Relaxed structures from a DFT study of Si on Zr's site in HfZrO4 (P21)

They can include metastable forms and reference structures, such as a clean host or a free molecule. Learned potentials proposed many of the starting structures, and made any amorphous part.

A periodic cell (Hf32O128SiZr31), relaxed in r2SCAN:
192
Lattice="10.1016 -10.1551 -0.0009 -10.1016 -10.1551 0.0009 -10.097 0 -10.5312" pbc="T T T"
Hf -13.957 -10.168 -10.366
Hf -8.919 -10.155 -10.369
Hf -3.894 -10.169 -10.357
Hf -19.035 -10.122 -10.411
Hf -13.982 -5.072 -10.359
Hf -8.896 -15.33 -10.281
Hf -13.964 -15.205 -10.34
Hf -8.928 -5.06 -10.35
O -7.904 -17.17 -9.762
O -12.93 -11.954 -9.835
O -7.884 -11.925 -9.835
O -2.852 -11.947 -9.839
O -12.961 -6.865 -9.827
O -7.877 -6.841 -9.811
O -2.75 -6.798 -9.803
O -7.857 -1.693 -9.795
O -10.268 -19.009 -9.437
O -10.303 -14.063 -9.35
O -15.34 -8.899 -9.359
O -5.242 -13.97 -9.329
O -10.286 -8.884 -9.349
O -5.242 -8.883 -9.342
O -10.298 -3.774 -9.329
O -5.247 -3.799 -9.333
O -5.256 -16.516 -9.122
O -10.283 -11.453 -9.133
O -15.306 -11.427 -9.117
O -5.217 -11.426 -9.116
O -0.172 -11.377 -9.146
O -10.285 -6.331 -9.09
O -5.204 -6.341 -9.123
O -9.899 -16.601 -8.72
O -2.845 -9.397 -8.664
O -7.972 -19.418 -8.602
O -12.978 -14.511 -8.605
O -7.901 -14.461 -8.626
O -2.888 -14.519 -8.613
O -12.975 -9.417 -8.633
O -7.938 -9.434 -8.615
O -7.948 -4.323 -8.603
Si -8.726 -17.859 -8.223
Zr -13.936 -12.704 -8.052
Zr -8.908 -12.678 -8.061
Zr -13.972 -7.612 -8.071
Zr -8.913 -7.593 -8.064
Zr -3.858 -7.598 -8.06
Zr -8.929 -2.49 -8.074
Zr -3.829 -12.682 -8.046
Zr -16.357 -10.147 -7.773
Zr -1.088 -10.002 -7.787
Zr -11.227 -15.285 -7.693
Zr -6.27 -15.236 -7.746
Zr -11.278 -10.131 -7.742
Zr -6.229 -10.141 -7.739
Zr -6.246 -5.057 -7.736
Zr -11.288 -5.036 -7.716
O -7.495 -17.132 -7.252
O -7.214 -11.961 -7.182
O -12.265 -11.924 -7.181
O -2.135 -11.94 -7.207
O -12.303 -6.852 -7.174
O -7.215 -6.891 -7.182
O -2.2 -6.898 -7.172
O -7.228 -1.802 -7.187
O 0.309 -8.559 -6.941
O -4.885 -13.975 -6.688
O -9.915 -13.896 -6.687
O -15.002 -8.89 -6.722
O -4.839 -8.884 -6.682
O -9.931 -8.848 -6.686
O -4.899 -3.797 -6.679
O -9.923 -3.739 -6.664
O -4.987 -16.518 -6.469
O -14.97 -11.415 -6.469
O -9.904 -11.38 -6.474
O -4.846 -11.422 -6.461
O 0.206 -11.292 -6.493
O -4.868 -6.332 -6.453
O -9.928 -6.305 -6.44
O -0.067 -6.121 -6.171
O -7.255 -14.489 -5.974
O -2.227 -14.435 -5.975
O 2.872 -9.451 -5.976
O -12.328 -9.367 -5.998
O -7.245 -9.391 -5.982
O -2.119 -9.408 -6.01
O -7.269 -4.319 -5.967
O -2.248 -4.248 -5.99
Hf -6.314 -17.794 -5.469
Hf -11.275 -12.678 -5.451
Hf -1.167 -12.635 -5.463
Hf -6.22 -12.69 -5.443
Hf -11.291 -7.596 -5.44
Hf -6.22 -7.602 -5.431
Hf -1.165 -7.585 -5.415
Hf -6.225 -2.526 -5.445
Hf -8.925 -15.207 -5.056
Hf -3.899 -15.231 -5.112
Hf 1.223 -10.153 -5.084
Hf -13.996 -10.138 -5.122
Hf -8.918 -10.14 -5.113
Hf -3.833 -10.14 -5.123
Hf -8.933 -5.053 -5.081
Hf -3.87 -5.055 -5.105
O -2.869 -17.006 -4.589
O -7.881 -11.93 -4.558
O -2.828 -11.92 -4.561
O 2.2 -11.942 -4.563
O -7.895 -6.858 -4.561
O -2.832 -6.826 -4.552
O -2.837 -1.752 -4.558
O 2.192 -6.857 -4.549
O -5.24 -13.943 -4.077
O -0.21 -13.946 -4.076
O -10.3 -8.878 -4.108
O -5.217 -8.876 -4.093
O -0.141 -8.874 -4.132
O 4.833 -8.856 -4.106
O -5.246 -3.79 -4.077
O -0.206 -3.79 -4.06
O -5.246 -16.474 -3.855
O -10.262 -11.413 -3.875
O -5.204 -11.408 -3.869
O -0.172 -11.413 -3.871
O 4.869 -11.408 -3.868
O -0.172 -16.495 -3.824
O -5.242 -6.338 -3.848
O -0.148 -6.35 -3.712
O -2.911 -19.577 -3.379
O -2.905 -14.524 -3.36
O -7.922 -9.416 -3.368
O -2.851 -9.402 -3.387
O -7.927 -14.485 -3.313
O 2.157 -14.515 -3.339
O 2.182 -9.441 -3.34
O -2.898 -4.353 -3.342
Zr -3.902 -17.748 -2.823
Zr -8.917 -12.674 -2.788
Zr -3.86 -12.685 -2.803
Zr 1.166 -12.695 -2.786
Zr -8.914 -7.617 -2.807
Zr -3.863 -7.587 -2.804
Zr 1.195 -7.606 -2.757
Zr -3.873 -2.53 -2.808
Zr -6.226 -15.204 -2.454
Zr -1.201 -15.222 -2.459
Zr -11.314 -10.165 -2.534
Zr -1.183 -10.153 -2.482
Zr 3.87 -10.158 -2.466
Zr -6.219 -10.149 -2.49
Zr -6.246 -5.065 -2.458
Zr -1.189 -5.062 -2.452
O -2.184 -17.073 -1.959
O -7.212 -11.964 -1.912
O -2.153 -11.976 -1.924
O 2.89 -12.003 -1.921
O -7.253 -6.88 -1.882
O -2.179 -6.89 -1.897
O 2.893 -6.869 -1.901
O -2.159 -1.837 -1.937
O -9.945 -8.907 -1.487
O 0.174 -13.977 -1.416
O -4.877 -13.943 -1.402
O -4.868 -8.881 -1.431
O 0.162 -8.889 -1.427
O 5.219 -8.882 -1.42
O -4.887 -3.806 -1.408
O 0.177 -3.801 -1.396
O -4.843 -16.491 -1.182
O -9.911 -11.415 -1.208
O -4.852 -11.415 -1.202
O 0.201 -11.428 -1.202
O 5.234 -11.428 -1.194
O -4.865 -6.343 -1.197
O 0.126 -16.523 -1.085
O 0.184 -6.347 -1.13
O 7.865 -9.435 -0.758
O -2.23 -14.459 -0.732
O 2.839 -14.535 -0.666
O -7.25 -9.408 -0.727
O -2.209 -9.409 -0.722
O 2.829 -9.384 -0.714
O -2.218 -4.316 -0.688
O 2.838 -4.298 -0.681
Hf -1.243 -17.856 -0.229
Hf -6.22 -12.672 -0.16
Hf -1.156 -12.72 -0.17
Hf 3.866 -12.714 -0.157
Hf -6.212 -7.636 -0.179
Hf -1.192 -7.614 -0.162
Hf 3.881 -7.601 -0.168
Hf -1.183 -2.522 -0.175

A periodic cell (Hf32O128SiZr31, charge +2), relaxed in r2SCAN:
192
Lattice="10.1016 -10.1551 -0.0009 -10.1016 -10.1551 0.0009 -10.097 0 -10.5312" pbc="T T T"
Hf -8.942 -15.177 -10.414
Hf -13.891 -10.253 -10.35
Hf -8.923 -10.159 -10.364
Hf -3.915 -10.168 -10.356
Hf -19.059 -10.109 -10.387
Hf -13.98 -5.092 -10.358
Hf -13.974 -15.218 -10.334
Hf -8.935 -5.079 -10.348
O -12.923 -11.993 -9.809
O -7.898 -11.937 -9.831
O -2.845 -11.944 -9.83
O -13.007 -6.906 -9.834
O -7.881 -6.839 -9.785
O -2.733 -6.804 -9.784
O -7.81 -1.594 -9.731
O -0.333 -8.997 -9.445
O -10.35 -14.09 -9.333
O -5.251 -13.997 -9.341
O -15.269 -8.998 -9.324
O -10.285 -8.896 -9.341
O -5.261 -8.883 -9.332
O -10.299 -3.804 -9.319
O -5.25 -3.821 -9.322
O -5.326 -16.594 -9.109
O -15.29 -11.469 -9.088
O -10.28 -11.477 -9.124
O -5.235 -11.435 -9.119
O -0.145 -11.436 -9.121
O -10.306 -6.352 -9.094
O -5.205 -6.357 -9.107
O -9.614 -16.737 -8.852
O -7.937 -19.116 -8.725
O -7.898 -14.492 -8.701
O -12.987 -14.547 -8.584
O -2.904 -14.545 -8.61
O -12.946 -9.439 -8.617
O -7.942 -9.44 -8.605
O -2.92 -9.441 -8.629
O -7.935 -4.311 -8.609
Zr -8.897 -12.699 -8.057
Zr -3.85 -12.693 -8.055
Zr -8.925 -7.608 -8.053
Zr -13.941 -12.737 -8.027
Zr -13.957 -7.639 -8.041
Zr -3.87 -7.612 -8.047
Zr -8.931 -2.52 -8.05
Si -8.785 -17.882 -7.916
Zr -16.359 -10.176 -7.765
Zr -1.168 -10.083 -7.795
Zr -11.234 -15.303 -7.691
Zr -6.269 -15.219 -7.743
Zr -11.263 -10.157 -7.733
Zr -6.233 -10.14 -7.73
Zr -6.25 -5.074 -7.726
Zr -11.289 -5.04 -7.712
O -7.494 -17.074 -7.229
O -7.221 -11.966 -7.179
O -2.148 -11.971 -7.207
O -12.269 -11.949 -7.169
O -12.298 -6.863 -7.183
O -2.158 -6.931 -7.197
O -7.25 -1.775 -7.157
O -7.24 -6.882 -7.132
O 0.311 -8.629 -6.881
O -4.891 -13.973 -6.685
O -9.918 -13.935 -6.692
O -15.021 -8.902 -6.718
O -9.936 -8.872 -6.669
O -4.86 -8.879 -6.66
O -4.903 -3.805 -6.651
O -9.928 -3.757 -6.647
O -4.984 -16.519 -6.472
O -14.993 -11.412 -6.472
O -9.898 -11.413 -6.462
O -4.849 -11.421 -6.46
O 0.182 -11.314 -6.475
O -9.921 -6.322 -6.44
O -4.866 -6.342 -6.437
O -0.006 -6.198 -6.241
O -7.278 -14.472 -5.999
O -2.23 -14.457 -5.966
O -12.341 -9.373 -6
O -7.258 -9.39 -5.967
O -2.136 -9.411 -6.004
O 2.83 -9.424 -6.028
O -7.281 -4.309 -5.966
O -2.228 -4.301 -6.009
Hf -11.321 -7.6 -5.458
Hf -6.291 -17.792 -5.442
Hf -11.271 -12.695 -5.45
Hf -6.22 -12.688 -5.438
Hf -1.178 -12.654 -5.441
Hf -6.228 -7.611 -5.412
Hf -1.185 -7.593 -5.4
Hf -6.237 -2.522 -5.433
Hf -8.932 -15.217 -5.068
Hf -3.912 -15.238 -5.11
Hf -8.921 -10.16 -5.107
Hf 1.207 -10.161 -5.081
Hf -13.998 -10.149 -5.12
Hf -3.844 -10.146 -5.109
Hf -8.941 -5.052 -5.075
Hf -3.876 -5.053 -5.101
O -2.899 -17.029 -4.599
O -2.834 -11.926 -4.551
O 2.187 -6.86 -4.561
O -2.857 -6.835 -4.565
O -2.843 -1.778 -4.566
O -7.874 -11.92 -4.541
O 2.199 -11.929 -4.548
O -7.879 -6.847 -4.437
O -5.258 -13.951 -4.075
O -0.211 -13.955 -4.054
O -10.329 -8.884 -4.093
O -5.231 -8.882 -4.072
O -0.154 -8.882 -4.131
O 4.826 -8.871 -4.112
O -5.256 -3.786 -4.056
O -0.209 -3.802 -4.064
O -5.266 -16.487 -3.853
O -0.233 -16.499 -3.867
O -10.272 -11.423 -3.867
O -5.208 -11.419 -3.861
O -0.172 -11.422 -3.856
O 4.866 -11.414 -3.872
O -5.271 -6.335 -3.823
O -0.178 -6.356 -3.745
O -2.926 -19.608 -3.375
O -2.933 -14.535 -3.357
O -7.949 -9.396 -3.354
O -2.852 -9.396 -3.384
O 2.181 -9.423 -3.359
O -7.939 -14.495 -3.325
O 2.166 -14.495 -3.349
O -2.904 -4.36 -3.349
Zr -9.07 -7.654 -2.865
Zr -3.917 -17.761 -2.817
Zr -8.926 -12.689 -2.783
Zr -3.873 -12.696 -2.792
Zr 1.183 -12.68 -2.783
Zr -3.856 -7.589 -2.82
Zr 1.188 -7.602 -2.767
Zr -3.863 -2.512 -2.81
Zr -1.241 -15.228 -2.454
Zr -11.341 -10.195 -2.508
Zr -6.253 -10.179 -2.491
Zr -1.181 -10.153 -2.482
Zr 3.86 -10.146 -2.471
Zr -6.203 -4.976 -2.474
Zr -6.24 -15.207 -2.447
Zr -1.194 -5.065 -2.448
O -2.209 -17.089 -1.966
O -7.229 -11.973 -1.894
O -2.171 -11.969 -1.902
O 2.891 -11.956 -1.92
O -2.19 -6.894 -1.891
O 2.874 -6.865 -1.89
O -2.149 -1.858 -1.929
O -7.42 -6.798 -1.705
O -9.958 -8.908 -1.457
O 0.174 -13.97 -1.393
O -4.891 -13.95 -1.392
O -4.837 -8.906 -1.433
O 0.16 -8.885 -1.425
O 5.197 -8.877 -1.415
O -4.866 -3.795 -1.404
O 0.162 -3.804 -1.392
O -4.858 -16.496 -1.171
O -9.914 -11.414 -1.179
O -4.868 -11.428 -1.186
O 0.194 -11.43 -1.198
O 5.243 -11.424 -1.204
O -4.908 -6.354 -1.21
O 0.038 -16.48 -1.117
O 0.173 -6.349 -1.142
O 2.81 -14.401 -0.758
O 7.819 -9.43 -0.776
O -2.243 -14.456 -0.732
O -7.232 -9.415 -0.733
O -2.192 -9.431 -0.708
O 2.821 -9.387 -0.708
O -2.227 -4.335 -0.679
O 2.814 -4.283 -0.678
O 2.339 -16.929 -0.255
Hf -1.251 -17.876 -0.22
Hf -1.165 -12.714 -0.171
Hf 3.869 -12.684 -0.158
Hf -1.192 -7.625 -0.157
Hf 3.866 -7.605 -0.162
Hf -1.179 -2.539 -0.155
Hf -6.228 -12.677 -0.137
Hf -6.009 -7.802 -0.14

A periodic cell (Hf32O128SiZr31, charge -2), relaxed in r2SCAN:
192
Lattice="10.1016 -10.1551 -0.0009 -10.1016 -10.1551 0.0009 -10.097 0 -10.5312" pbc="T T T"
Hf -8.929 -10.136 -10.354
Hf -3.873 -10.148 -10.353
Hf -13.973 -5.061 -10.363
Hf -8.921 -5.066 -10.35
Hf -13.953 -15.25 -10.349
Hf -8.978 -15.247 -10.344
Hf -13.964 -10.159 -10.344
Hf -19.061 -10.099 -10.335
O -2.953 -6.968 -9.887
O -7.876 -17.04 -9.811
O -12.934 -11.951 -9.821
O -2.848 -11.96 -9.84
O -7.883 -11.922 -9.83
O -7.896 -6.87 -9.824
O -12.934 -6.85 -9.814
O -7.865 -1.724 -9.788
O -10.572 -16.313 -9.436
O -0.303 -8.951 -9.403
O -5.24 -13.954 -9.337
O -10.241 -13.88 -9.331
O -15.32 -8.875 -9.34
O -10.294 -8.855 -9.317
O -5.278 -8.895 -9.341
O -10.29 -3.795 -9.329
O -5.228 -3.808 -9.338
O -5.201 -16.48 -9.16
O -15.3 -11.426 -9.099
O -10.277 -11.38 -9.128
O -5.229 -11.428 -9.115
O -0.157 -11.424 -9.105
O -10.273 -6.329 -9.103
O -5.256 -6.345 -9.122
O -7.876 -19.418 -8.641
O -12.973 -14.558 -8.606
O -7.922 -14.522 -8.622
O -2.891 -14.513 -8.603
O -2.924 -9.482 -8.602
O -12.978 -9.423 -8.611
O -7.952 -9.44 -8.602
O -7.934 -4.355 -8.605
Si -8.424 -17.735 -8.212
Zr -8.931 -12.672 -8.067
Zr -3.847 -12.664 -8.056
Zr -13.978 -7.596 -8.061
Zr -8.916 -7.595 -8.052
Zr -3.868 -7.636 -8.074
Zr -13.933 -12.721 -8.046
Zr -8.919 -2.519 -8.049
Zr -6.22 -15.215 -7.754
Zr -11.214 -15.328 -7.74
Zr -6.245 -10.155 -7.737
Zr -16.334 -10.14 -7.725
Zr -11.279 -10.12 -7.727
Zr -1.126 -10.064 -7.723
Zr -11.29 -5.065 -7.73
Zr -6.228 -5.069 -7.735
O -7.016 -17.193 -7.327
O -7.206 -11.996 -7.183
O -2.146 -11.974 -7.189
O -12.258 -11.941 -7.189
O -2.171 -6.953 -7.223
O -12.258 -6.904 -7.185
O -7.214 -6.894 -7.178
O -7.204 -1.806 -7.187
O -4.864 -13.954 -6.674
O -9.904 -13.931 -6.678
O -14.945 -8.901 -6.673
O -9.918 -8.868 -6.661
O -4.917 -8.883 -6.677
O -9.929 -3.813 -6.67
O -4.896 -3.806 -6.679
O -4.825 -16.491 -6.454
O -14.946 -11.432 -6.451
O -9.905 -11.403 -6.467
O -4.865 -11.423 -6.454
O 0.225 -11.449 -6.476
O 0.108 -8.952 -6.493
O -9.904 -6.337 -6.465
O -4.856 -6.34 -6.459
O -0.066 -6.183 -6.217
O -7.243 -14.534 -5.975
O -2.204 -14.483 -5.964
O -12.298 -9.4 -5.961
O -7.27 -9.41 -5.965
O -2.295 -9.399 -5.988
O 2.874 -9.443 -5.957
O -7.268 -4.318 -5.971
O -2.258 -4.258 -5.996
Hf -11.28 -12.7 -5.453
Hf -1.178 -12.675 -5.45
Hf -6.228 -17.784 -5.445
Hf -6.233 -12.708 -5.44
Hf -11.275 -7.602 -5.432
Hf -6.224 -7.609 -5.437
Hf -1.169 -7.646 -5.418
Hf -6.232 -2.526 -5.435
Hf -8.948 -15.226 -5.073
Hf -3.879 -15.226 -5.091
Hf -13.974 -10.151 -5.098
Hf -8.935 -10.151 -5.088
Hf -3.897 -10.157 -5.092
Hf 1.138 -10.113 -5.102
Hf -8.936 -5.063 -5.101
Hf -3.868 -5.064 -5.102
O -2.849 -17.019 -4.562
O -7.904 -11.963 -4.568
O -2.858 -11.954 -4.567
O 2.197 -11.965 -4.56
O -7.903 -6.863 -4.569
O 2.196 -6.884 -4.611
O -2.848 -6.845 -4.55
O -2.838 -1.78 -4.553
O -5.245 -13.958 -4.068
O -0.196 -13.943 -4.071
O -10.295 -8.869 -4.068
O -5.256 -8.876 -4.066
O 4.859 -8.874 -4.077
O -5.245 -3.792 -4.072
O -0.215 -3.796 -4.058
O -0.225 -8.863 -3.971
O -5.233 -16.491 -3.852
O -0.196 -16.487 -3.891
O -10.275 -11.413 -3.853
O -0.194 -11.401 -3.876
O 4.871 -11.413 -3.856
O -5.243 -6.339 -3.867
O -5.248 -11.431 -3.843
O -0.127 -6.335 -3.73
O -2.892 -19.583 -3.359
O -7.937 -14.5 -3.324
O -2.89 -14.513 -3.343
O 2.15 -14.524 -3.347
O -7.943 -9.457 -3.346
O -2.904 -9.444 -3.336
O 2.159 -9.434 -3.349
O -2.897 -4.369 -3.333
Zr -3.865 -17.754 -2.795
Zr -8.919 -12.671 -2.789
Zr -3.864 -12.68 -2.791
Zr 1.179 -12.671 -2.814
Zr -8.919 -7.593 -2.809
Zr -3.866 -7.593 -2.81
Zr 1.191 -7.607 -2.758
Zr -3.863 -2.527 -2.798
Zr -6.227 -15.203 -2.461
Zr -1.176 -15.216 -2.471
Zr -11.297 -10.14 -2.46
Zr -6.244 -10.141 -2.455
Zr -1.187 -10.124 -2.453
Zr 3.86 -10.141 -2.47
Zr -6.246 -5.065 -2.463
Zr -1.18 -5.062 -2.452
O -2.157 -17.033 -1.931
O -7.215 -11.979 -1.903
O -2.163 -11.969 -1.922
O 2.887 -11.981 -1.925
O -7.179 -6.918 -1.933
O -2.163 -6.908 -1.907
O 2.89 -6.873 -1.914
O -2.146 -1.848 -1.927
O 0.17 -13.953 -1.404
O -4.875 -13.945 -1.405
O -9.932 -8.874 -1.423
O -4.864 -8.88 -1.405
O 0.187 -8.872 -1.367
O 5.209 -8.869 -1.417
O -4.87 -3.802 -1.405
O 0.19 -3.792 -1.396
O 0.269 -16.503 -1.299
O -4.865 -16.482 -1.205
O -9.906 -11.4 -1.176
O -4.861 -11.413 -1.178
O 0.199 -11.41 -1.204
O 5.238 -11.417 -1.196
O -4.836 -6.334 -1.211
O 0.186 -6.334 -1.143
O 7.85 -9.441 -0.754
O -2.215 -14.464 -0.71
O 2.838 -14.491 -0.713
O -7.264 -9.389 -0.715
O -2.2 -9.405 -0.689
O 2.833 -9.391 -0.711
O -2.192 -4.327 -0.684
O 2.847 -4.312 -0.682
Hf -1.164 -17.755 -0.169
Hf -1.166 -12.685 -0.17
Hf 3.865 -12.699 -0.17
Hf -6.195 -7.618 -0.194
Hf 3.885 -7.602 -0.166
Hf -1.166 -2.522 -0.159
Hf -6.224 -12.678 -0.146
Hf -1.177 -7.598 -0.15

A periodic cell (Hf32O128SiZr31, charge -1, atomic moments summing to 0.6 μB), relaxed in r2SCAN:
192
Lattice="10.1016 -10.1551 -0.0009 -10.1016 -10.1551 0.0009 -10.097 0 -10.5312" pbc="T T T"
Hf -13.953 -15.246 -10.355
Hf -19.059 -10.124 -10.375
Hf -8.922 -10.133 -10.359
Hf -3.859 -10.147 -10.355
Hf -13.971 -5.059 -10.362
Hf -8.918 -5.064 -10.357
Hf -8.986 -15.22 -10.349
Hf -13.953 -10.162 -10.349
O -2.91 -6.936 -9.875
O -7.908 -17.103 -9.77
O -2.845 -11.962 -9.841
O -12.925 -11.947 -9.827
O -7.883 -11.927 -9.832
O -12.946 -6.857 -9.824
O -7.892 -6.864 -9.826
O -7.855 -1.72 -9.793
O -0.225 -8.919 -9.388
O -10.461 -16.361 -9.333
O -5.245 -13.957 -9.327
O -10.251 -13.878 -9.336
O -15.326 -8.885 -9.336
O -10.287 -8.854 -9.324
O -5.256 -8.89 -9.34
O -10.286 -3.791 -9.332
O -5.228 -3.81 -9.341
O -5.235 -16.495 -9.153
O -15.287 -11.434 -9.101
O -10.271 -11.377 -9.132
O -5.218 -11.425 -9.116
O -0.153 -11.414 -9.12
O -10.277 -6.327 -9.112
O -5.242 -6.346 -9.124
O -7.88 -19.449 -8.604
O -12.974 -14.549 -8.613
O -7.94 -14.533 -8.62
O -2.889 -14.519 -8.608
O -2.888 -9.46 -8.61
O -12.974 -9.419 -8.612
O -7.942 -9.435 -8.606
O -7.933 -4.351 -8.61
Si -8.337 -17.85 -8.292
Zr -13.921 -12.727 -8.051
Zr -8.923 -12.661 -8.066
Zr -3.835 -12.663 -8.054
Zr -13.968 -7.597 -8.07
Zr -8.911 -7.591 -8.059
Zr -3.853 -7.625 -8.076
Zr -8.913 -2.517 -8.058
Zr -6.226 -15.197 -7.756
Zr -11.217 -15.293 -7.739
Zr -16.281 -10.174 -7.711
Zr -11.27 -10.118 -7.73
Zr -6.232 -10.149 -7.739
Zr -1.102 -10.056 -7.726
Zr -11.283 -5.056 -7.729
Zr -6.226 -5.067 -7.736
O -7.168 -17.186 -7.29
O -7.195 -11.995 -7.19
O -2.136 -11.968 -7.194
O -12.249 -11.942 -7.192
O -12.268 -6.89 -7.182
O -7.211 -6.894 -7.179
O -2.168 -6.925 -7.206
O -7.196 -1.814 -7.188
O -4.862 -13.957 -6.68
O -9.904 -13.918 -6.678
O -14.939 -8.894 -6.674
O -9.914 -8.859 -6.665
O -4.888 -8.882 -6.677
O -9.922 -3.8 -6.67
O -4.888 -3.803 -6.678
O 0.181 -8.902 -6.554
O -4.892 -16.499 -6.47
O -14.941 -11.425 -6.452
O -9.896 -11.392 -6.47
O -4.853 -11.42 -6.456
O 0.227 -11.426 -6.481
O -9.904 -6.329 -6.467
O -4.854 -6.338 -6.46
O 0.041 -6.215 -6.321
O -7.239 -14.521 -5.983
O -2.206 -14.476 -5.969
O 2.898 -9.459 -5.954
O -12.292 -9.398 -5.962
O -7.258 -9.408 -5.968
O -2.234 -9.4 -5.982
O -7.261 -4.322 -5.969
O -2.244 -4.261 -5.989
Hf -11.273 -12.687 -5.452
Hf -1.17 -12.668 -5.453
Hf -6.236 -17.797 -5.428
Hf -6.221 -12.698 -5.44
Hf -11.27 -7.599 -5.435
Hf -6.217 -7.609 -5.436
Hf -1.131 -7.617 -5.447
Hf -6.228 -2.531 -5.43
Hf -8.942 -15.222 -5.095
Hf -3.882 -15.233 -5.101
Hf -13.963 -10.146 -5.09
Hf -8.926 -10.143 -5.09
Hf -3.871 -10.148 -5.102
Hf 1.153 -10.107 -5.113
Hf -8.93 -5.06 -5.098
Hf -3.863 -5.065 -5.102
O -2.853 -17.022 -4.574
O -7.894 -11.952 -4.57
O 2.2 -11.961 -4.563
O -2.848 -11.949 -4.57
O -7.896 -6.861 -4.561
O 2.205 -6.878 -4.594
O -2.829 -6.844 -4.556
O -2.834 -1.774 -4.556
O -5.239 -13.958 -4.077
O -0.194 -13.941 -4.071
O -10.29 -8.864 -4.069
O -5.242 -8.876 -4.071
O 4.864 -8.871 -4.071
O -5.242 -3.794 -4.069
O -0.205 -3.793 -4.068
O -0.21 -8.86 -4.002
O -5.228 -16.492 -3.854
O -0.19 -16.485 -3.885
O -10.269 -11.409 -3.858
O -5.235 -11.425 -3.851
O -0.185 -11.397 -3.88
O 4.876 -11.411 -3.856
O -5.237 -6.34 -3.862
O -0.136 -6.331 -3.78
O -2.887 -19.581 -3.352
O -2.893 -14.522 -3.352
O 2.166 -9.429 -3.35
O -7.932 -14.501 -3.336
O 2.155 -14.522 -3.344
O -7.934 -9.444 -3.344
O -2.897 -9.444 -3.339
O -2.892 -4.364 -3.334
Zr -3.859 -17.747 -2.79
Zr -8.913 -12.677 -2.8
Zr -3.859 -12.681 -2.801
Zr 1.183 -12.667 -2.818
Zr -8.919 -7.591 -2.808
Zr -3.848 -7.59 -2.823
Zr 1.192 -7.599 -2.772
Zr -3.861 -2.525 -2.798
Zr -6.227 -15.207 -2.466
Zr -1.18 -15.213 -2.474
Zr -11.292 -10.135 -2.465
Zr -6.234 -10.145 -2.466
Zr -1.177 -10.122 -2.466
Zr 3.866 -10.141 -2.467
Zr -6.239 -5.062 -2.461
Zr -1.176 -5.061 -2.463
O -2.147 -17.037 -1.93
O -7.211 -11.975 -1.909
O -2.155 -11.971 -1.931
O 2.895 -11.988 -1.923
O -7.195 -6.909 -1.903
O -2.151 -6.905 -1.912
O 2.895 -6.879 -1.914
O -2.146 -1.837 -1.927
O 0.182 -13.953 -1.402
O -4.869 -13.948 -1.411
O -9.92 -8.875 -1.424
O -4.864 -8.872 -1.403
O 0.19 -8.867 -1.379
O 5.225 -8.87 -1.414
O -4.869 -3.799 -1.401
O 0.187 -3.792 -1.403
O 0.254 -16.497 -1.267
O -4.859 -16.485 -1.203
O -9.902 -11.405 -1.189
O -4.853 -11.411 -1.184
O 0.206 -11.404 -1.211
O 5.245 -11.415 -1.194
O -4.827 -6.334 -1.215
O 0.194 -6.331 -1.163
O -2.201 -14.468 -0.71
O 2.851 -14.51 -0.695
O -7.253 -9.396 -0.702
O -2.195 -9.404 -0.695
O 2.844 -9.395 -0.709
O 7.883 -9.431 -0.733
O -2.196 -4.328 -0.69
O 2.846 -4.309 -0.691
Hf -6.217 -12.682 -0.155
Hf -1.161 -12.673 -0.181
Hf 3.873 -12.694 -0.168
Hf -6.17 -7.625 -0.215
Hf -1.172 -7.598 -0.159
Hf 3.888 -7.605 -0.167
Hf -1.169 -2.526 -0.167
Hf -1.142 -17.747 -0.149
